Relaxed surfaces of K3AuSi4 (Pmmn)

Miller indices refer to the conventional cell with roughly a = 6.6 Å, b = 12.0 Å, c = 6.0 Å. A slab's termination, or an adsorbate's site, needn't be the most stable one. Unless it was free, the lattice is the bulk crystal's, which may come from another functional.

A (110) slab (4 Au, 12 K and 16 Si atoms), relaxed in r2SCAN:
32
Lattice="5.9036 0 0 0 13.6001 0 0 0 27.2015" pbc="T T F"
K 5.756 8.705 7.925
K 4.193 12.979 9.195
K 2.124 5.85 9.358
Si 2.746 9.358 9.463
Si 3.365 2.61 9.61
Si 1.208 11.108 9.978
Si 4.922 4.309 10.173
Au 1.171 3.14 10.709
Au 4.934 10.01 10.662
Si 1.202 8.849 11.227
Si 4.899 2.064 11.373
Si 2.756 10.582 11.705
Si 3.343 3.79 11.898
K 2.049 0.425 12.196
K 4.088 7.212 12.327
K 5.457 11.888 13.543
K 0.446 4.534 13.659
K 1.816 9.21 14.874
K 3.855 2.397 15.005
Si 2.561 12.632 15.304
Si 3.148 5.84 15.497
Si 1.005 0.758 15.828
Si 4.702 7.573 15.975
Au 0.969 6.412 16.54
Au 4.733 13.282 16.492
Si 0.981 12.113 17.028
Si 4.696 5.314 17.223
Si 2.539 0.212 17.591
Si 3.157 7.065 17.739
K 3.779 10.573 17.843
K 1.71 3.443 18.007
K 0.148 7.717 19.277

A (110) slab with H added as an adsorbate (4 Au, 1 H, 12 K and 16 Si atoms, net moment 1 μB), relaxed in r2SCAN with the first 23 atoms held:
33
Lattice="5.9036 0 0 0 13.6001 0 0 0 27.2015" pbc="T T F"
K 5.756 8.705 6.675
K 4.193 12.979 7.945
K 2.124 5.85 8.108
Si 2.746 9.358 8.213
Si 3.365 2.61 8.36
Si 1.208 11.108 8.728
Si 4.922 4.309 8.923
Au 4.934 10.01 9.412
Au 1.171 3.14 9.459
Si 1.202 8.849 9.977
Si 4.899 2.064 10.123
Si 2.756 10.582 10.455
Si 3.343 3.79 10.648
K 2.049 0.425 10.946
K 4.088 7.212 11.077
K 5.457 11.888 12.293
K 0.446 4.534 12.409
K 1.816 9.21 13.624
K 3.855 2.397 13.755
Si 2.561 12.632 14.054
Si 3.148 5.84 14.247
Si 1.005 0.758 14.578
Si 4.702 7.573 14.725
H 1.18 2.193 13.936
Au 4.757 13.348 15.198
Au 0.972 6.399 15.288
Si 0.972 12.016 15.826
Si 4.706 5.315 15.969
Si 2.526 0.209 16.311
Si 3.167 7.059 16.493
K 3.81 10.59 16.581
K 1.772 3.491 16.783
K 0.205 7.945 17.917

A (110) slab with H added as an adsorbate (4 Au, 1 H, 12 K and 16 Si atoms, net moment 0.3 μB), relaxed in r2SCAN with the first 23 atoms held:
33
Lattice="5.9036 0 0 0 13.6001 0 0 0 27.2015" pbc="T T F"
K 5.756 8.705 6.675
K 4.193 12.979 7.945
K 2.124 5.85 8.108
Si 2.746 9.358 8.213
Si 3.365 2.61 8.36
Si 1.208 11.108 8.728
Si 4.922 4.309 8.923
Au 4.934 10.01 9.412
Au 1.171 3.14 9.459
Si 1.202 8.849 9.977
Si 4.899 2.064 10.123
Si 2.756 10.582 10.455
Si 3.343 3.79 10.648
K 2.049 0.425 10.946
K 4.088 7.212 11.077
K 5.457 11.888 12.293
K 0.446 4.534 12.409
K 1.816 9.21 13.624
K 3.855 2.397 13.755
Si 2.561 12.632 14.054
Si 3.148 5.84 14.247
Si 1.005 0.758 14.578
Si 4.702 7.573 14.725
Au 4.739 13.237 15.248
Au 0.967 6.44 15.303
Si 0.902 12.029 15.637
Si 4.702 5.302 15.957
Si 2.644 0.344 16.253
Si 3.151 7.048 16.488
K 3.753 10.479 16.73
K 1.744 3.568 16.804
H 1.797 12.704 16.986
K 0.12 7.46 18.259

A (110) slab with H added as an adsorbate (4 Au, 1 H, 12 K and 16 Si atoms, net moment 1 μB), relaxed in r2SCAN with the first 23 atoms held:
33
Lattice="5.9036 0 0 0 13.6001 0 0 0 27.2015" pbc="T T F"
K 5.756 8.705 6.675
K 4.193 12.979 7.945
K 2.124 5.85 8.108
Si 2.746 9.358 8.213
Si 3.365 2.61 8.36
Si 1.208 11.108 8.728
Si 4.922 4.309 8.923
Au 4.934 10.01 9.412
Au 1.171 3.14 9.459
Si 1.202 8.849 9.977
Si 4.899 2.064 10.123
Si 2.756 10.582 10.455
Si 3.343 3.79 10.648
K 2.049 0.425 10.946
K 4.088 7.212 11.077
K 5.457 11.888 12.293
K 0.446 4.534 12.409
K 1.816 9.21 13.624
K 3.855 2.397 13.755
Si 2.561 12.632 14.054
Si 3.148 5.84 14.247
Si 1.005 0.758 14.578
Si 4.702 7.573 14.725
Au 4.732 13.283 15.236
Au 0.984 6.504 15.419
Si 0.983 12.12 15.783
Si 4.679 5.415 16.078
Si 2.54 0.223 16.338
Si 3.147 7.167 16.484
K 1.681 3.466 16.743
K 3.78 10.62 16.662
H 3.341 8.069 17.839
K 0.132 7.859 18.125

A (110) slab with H added as an adsorbate (4 Au, 1 H, 12 K and 16 Si atoms, net moment 0.3 μB), relaxed in r2SCAN with the first 23 atoms held:
33
Lattice="5.9036 0 0 0 13.6001 0 0 0 27.2015" pbc="T T F"
K 5.756 8.705 6.675
K 4.193 12.979 7.945
K 2.124 5.85 8.108
Si 2.746 9.358 8.213
Si 3.365 2.61 8.36
Si 1.208 11.108 8.728
Si 4.922 4.309 8.923
Au 4.934 10.01 9.412
Au 1.171 3.14 9.459
Si 1.202 8.849 9.977
Si 4.899 2.064 10.123
Si 2.756 10.582 10.455
Si 3.343 3.79 10.648
K 2.049 0.425 10.946
K 4.088 7.212 11.077
K 5.457 11.888 12.293
K 0.446 4.534 12.409
K 1.816 9.21 13.624
K 3.855 2.397 13.755
Si 2.561 12.632 14.054
Si 3.148 5.84 14.247
Si 1.005 0.758 14.578
Si 4.702 7.573 14.725
Au 4.77 13.195 15.212
Au 0.928 6.411 15.345
Si 0.996 12.038 15.769
Si 4.685 5.27 15.98
Si 2.554 0.154 16.285
Si 3.153 7.029 16.442
K 1.74 3.471 16.862
K 3.766 10.616 17.249
K 0.228 7.771 18.478
H 4.076 8.996 19.146

A (110) slab with H added as an adsorbate (4 Au, 1 H, 12 K and 16 Si atoms, net moment 0.3 μB), relaxed in r2SCAN with the first 23 atoms held:
33
Lattice="5.9036 0 0 0 13.6001 0 0 0 27.2015" pbc="T T F"
K 5.756 8.705 6.675
K 4.193 12.979 7.945
K 2.124 5.85 8.108
Si 2.746 9.358 8.213
Si 3.365 2.61 8.36
Si 1.208 11.108 8.728
Si 4.922 4.309 8.923
Au 4.934 10.01 9.412
Au 1.171 3.14 9.459
Si 1.202 8.849 9.977
Si 4.899 2.064 10.123
Si 2.756 10.582 10.455
Si 3.343 3.79 10.648
K 2.049 0.425 10.946
K 4.088 7.212 11.077
K 5.457 11.888 12.293
K 0.446 4.534 12.409
K 1.816 9.21 13.624
K 3.855 2.397 13.755
Si 2.561 12.632 14.054
Si 3.148 5.84 14.247
Si 1.005 0.758 14.578
Si 4.702 7.573 14.725
Au 0.968 6.399 15.29
Au 4.653 13.444 15.374
Si 0.841 12.001 15.609
Si 4.697 5.304 15.966
H 4.862 1.311 16.15
Si 2.356 0.04 16.429
Si 3.157 7.053 16.489
K 3.731 10.538 16.557
K 1.698 3.376 16.748
K 0.14 7.688 18.034
